Relaxed crystal structures

Sr2Zn2SiN4 (I-42m), relaxed in r2SCAN:
{"group": "I-42m", "cell": {"a": 5.055, "c": 11.429}, "sites": [["Sr", "4d", 0, 0.5, 0.25], ["Zn", "4c", 0, 0.5, 0], ["Si", "2a", 0, 0, 0], ["N", "8i", 0.2013, 0.2013, 0.0911]]}

Sr2Zn2SiN4 (P-1), relaxed in r2SCAN:
{"group": "P-1", "cell": {"a": 7.395, "b": 8.24, "c": 6.534, "alpha": 70.74, "beta": 124.01, "gamma": 118.01}, "sites": [["Sr", "2i", 0.2708, 0.0469, 0.466], ["Sr", "2i", 0.2862, 0.497, 0.5647], ["Si", "2i", 0.7003, 0.2948, 0.1004], ["Zn", "2i", 0.0204, 0.3176, 0.0082], ["Zn", "2i", 0.6904, 0.9497, 0.0411], ["N", "2i", 0.51, 0.2632, 0.788], ["N", "2i", 0.9057, 0.1685, 0.2246], ["N", "2i", 0.8858, 0.5118, 0.199], ["N", "2i", 0.5296, 0.1843, 0.2526]]}

Sr2Mg2SiN4 (P-1), relaxed in r2SCAN:
{"group": "P-1", "cell": {"a": 6.633, "b": 6.737, "c": 6.896, "alpha": 86.56, "beta": 116.78, "gamma": 106.66}, "sites": [["Sr", "2i", 0.2179, -0.0937, 0.2673], ["Sr", "2i", 0.2444, 0.4551, 0.5136], ["Si", "2i", 0.7571, 0.3262, 0.1001], ["Mg", "2i", 0.2622, 0.3441, 0.0936], ["Mg", "2i", 0.6677, 0.9258, 0.1656], ["N", "2i", 0.5892, 0.3358, 0.8088], ["N", "2i", 0.9624, 0.1736, 0.1695], ["N", "2i", 0.9009, 0.58, 0.2178], ["N", "2i", 0.5376, 0.1854, 0.1844]]}

Sr2Zn2SiN4 (Ccce), relaxed in r2SCAN:
{"group": "Ccce", "origin": 2, "cell": {"a": 5.038, "b": 10.911, "c": 8.681}, "sites": [["Sr", "8h", 0.25, 0, 0.124], ["Zn", "8g", 0, 0.25, 0.5578], ["Si", "4a", 0, 0.25, 0.25], ["N", "16i", 0.1909, 0.1511, 0.3685]]}

Ba2Zn2SiN4 (C2/c), relaxed in r2SCAN:
{"group": "C2/c", "cell": {"a": 11.802, "b": 5.358, "c": 9.559, "beta": 115.13}, "sites": [["Ba", "8f", 0.7735, 0.4737, 0.3828], ["Zn", "8f", 0.0099, 0.1584, 0.3948], ["Si", "4e", 0, 0.597, 0.25], ["N", "8f", 0.9963, 0.7877, 0.3966], ["N", "8f", 0.1246, 0.3747, 0.3181]]}

Sr2Zn2SiN4 (C2/c), relaxed in r2SCAN:
{"group": "C2/c", "cell": {"a": 11.115, "b": 5.324, "c": 9.398, "beta": 114.66}, "sites": [["Sr", "8f", 0.7816, 0.492, 0.3928], ["Zn", "8f", 0.0016, 0.1506, 0.388], ["Si", "4e", 0, 0.5902, 0.25], ["N", "8f", 1.0049, 0.7794, 0.4032], ["N", "8f", 0.1323, 0.3685, 0.314]]}

Sr2Zn2SiN4 (Pnma), relaxed in r2SCAN:
{"group": "Pnma", "cell": {"a": 9.404, "b": 10.128, "c": 5.32}, "sites": [["Sr", "8d", 0.8769, 0.0336, 0.245], ["Zn", "4c", 0.7634, 0.25, 0.8959], ["Zn", "4c", 0.49, 0.25, 0.9012], ["Si", "4c", 0.6279, 0.25, 0.3393], ["N", "4c", 0.7792, 0.25, 0.5256], ["N", "4c", 0.4768, 0.25, 0.5296], ["N", "8d", 0.6273, 0.1181, 0.1172]]}

Sr2Zn2SiN4 (P21/c), relaxed in r2SCAN:
{"group": "P2_1/c", "cell": {"a": 13.379, "b": 7.364, "c": 5.558, "beta": 98.94}, "sites": [["Si", "4e", 0.0428, 0.1409, 0.0124], ["N", "4e", 0.0876, 0.9129, 0.0336], ["N", "4e", 0.0881, 0.2543, 0.276], ["Sr", "4e", 0.135, 0.5601, 0.0458], ["Sr", "4e", 0.2734, 0.1099, 0.1017], ["N", "4e", 0.314, 0.049, 0.5783], ["N", "4e", 0.419, 0.6075, 0.6147], ["Zn", "4e", 0.6129, 0.1654, 0.5563], ["Zn", "4e", 0.5596, 0.5563, 0.7054]]}

Sr2Zn2SiN4 (P21/c), relaxed in r2SCAN:
{"group": "P2_1/c", "cell": {"a": 24.025, "b": 7.19, "c": 5.798, "beta": 93.09}, "sites": [["Si", "4e", 0.1346, 0.1444, 0.1941], ["Si", "4e", 0.0899, 0.8553, 0.2517], ["N", "4e", 0.1618, 0.9159, 0.2562], ["N", "4e", 0.0645, 0.086, 0.2056], ["N", "4e", 0.1578, 0.2997, 0.4131], ["N", "4e", 0.0669, 0.7251, 0.0118], ["Sr", "4e", 0.0382, 0.437, 0.2597], ["Sr", "4e", 0.2038, 0.5956, 0.1912], ["Sr", "4e", 0.2521, 0.1222, 0.1909], ["Sr", "4e", 0.5002, 0.1233, 0.2458], ["N", "4e", 0.3096, 0.1177, 0.5427], ["N", "4e", 0.3091, 0.6235, 0.5478], ["Zn", "4e", 0.4022, 0.1241, 0.5417], ["Zn", "4e", 0.4027, 0.6343, 0.5712], ["Zn", "4e", 0.3385, 0.0995, 0.8695], ["Zn", "4e", 0.3274, 0.6401, 0.8999], ["N", "4e", 0.4262, 0.1233, 0.897], ["N", "4e", 0.429, 0.6255, 0.9043]]}

Sr2Zn2SiN4 (P-1), relaxed in r2SCAN:
{"group": "P-1", "cell": {"a": 6.07, "b": 5.467, "c": 9.246, "alpha": 87.6, "beta": 108.43, "gamma": 71.21}, "sites": [["Sr", "2i", 0.5518, 0.7285, 0.3832], ["Sr", "2i", 0.3386, 0.3234, 0.0919], ["Si", "2i", -0.0013, 0.1414, 0.3872], ["Zn", "2i", -0.0716, 0.1238, 0.1057], ["Zn", "2i", 0.0194, 0.5712, 0.2717], ["N", "2i", 0.006, 0.8129, 0.4249], ["N", "2i", 0.0538, 0.7496, 0.0956], ["N", "2i", 0.2502, 0.1802, 0.3451], ["N", "2i", 0.7497, 0.3617, 0.231]]}

Sr2Zn2SiN4 (P21/c), relaxed in r2SCAN:
{"group": "P2_1/c", "cell": {"a": 16.657, "b": 7.18, "c": 5.481, "beta": 101.91}, "sites": [["Si", "4e", 0.0363, 0.141, 0.023], ["N", "4e", 0.0702, 0.9075, 0.0439], ["N", "4e", 0.0748, 0.25, 0.2971], ["Sr", "4e", 0.11, 0.558, 0.068], ["Sr", "4e", 0.2262, 0.092, 0.1358], ["N", "4e", 0.2506, 0.0599, 0.6694], ["Zn", "4e", 0.36, 0.0644, 0.6966], ["N", "4e", 0.4675, 0.1061, 0.6807], ["Zn", "4e", 0.4878, 0.1505, 0.3346]]}

Sr2Zn2SiN4 (Pc), relaxed in r2SCAN:
{"group": "Pc", "cell": {"a": 5.73, "b": 7.836, "c": 5.686, "beta": 89.99}, "sites": [["Sr", "2a", 0.5864, 0.8824, 0.6431], ["Sr", "2a", 0.53, 0.3683, 0.667], ["Si", "2a", 0.1094, 0.892, -0.016], ["Zn", "2a", 0.0701, 0.2545, -0.0177], ["Zn", "2a", 0.943, 0.5917, 0.8677], ["N", "2a", 0.2196, 0.9247, 0.2969], ["N", "2a", 0.2477, 0.7192, 0.8391], ["N", "2a", 0.818, 0.8506, 0.0047], ["N", "2a", 0.8006, 0.3951, 0.0308]]}

Sr2Zn2SiN4 (P21/c), relaxed in r2SCAN:
{"group": "P2_1/c", "cell": {"a": 6.227, "b": 6.633, "c": 12.219, "beta": 94.75}, "sites": [["Sr", "4e", 0.1789, 0.2445, 0.3044], ["Sr", "4e", 0.2795, 0.5314, 0.5668], ["Zn", "4e", 0.0321, 0.6493, 0.9358], ["Zn", "4e", 0.3205, 0.685, 0.2825], ["Si", "4e", 0.4138, 0.5009, 0.0856], ["N", "4e", 0.0798, 0.5995, 0.3668], ["N", "4e", 0.1521, 0.5944, 0.0958], ["N", "4e", 0.4332, 0.1856, 0.4839], ["N", "4e", 0.4826, 0.5528, 0.78]]}
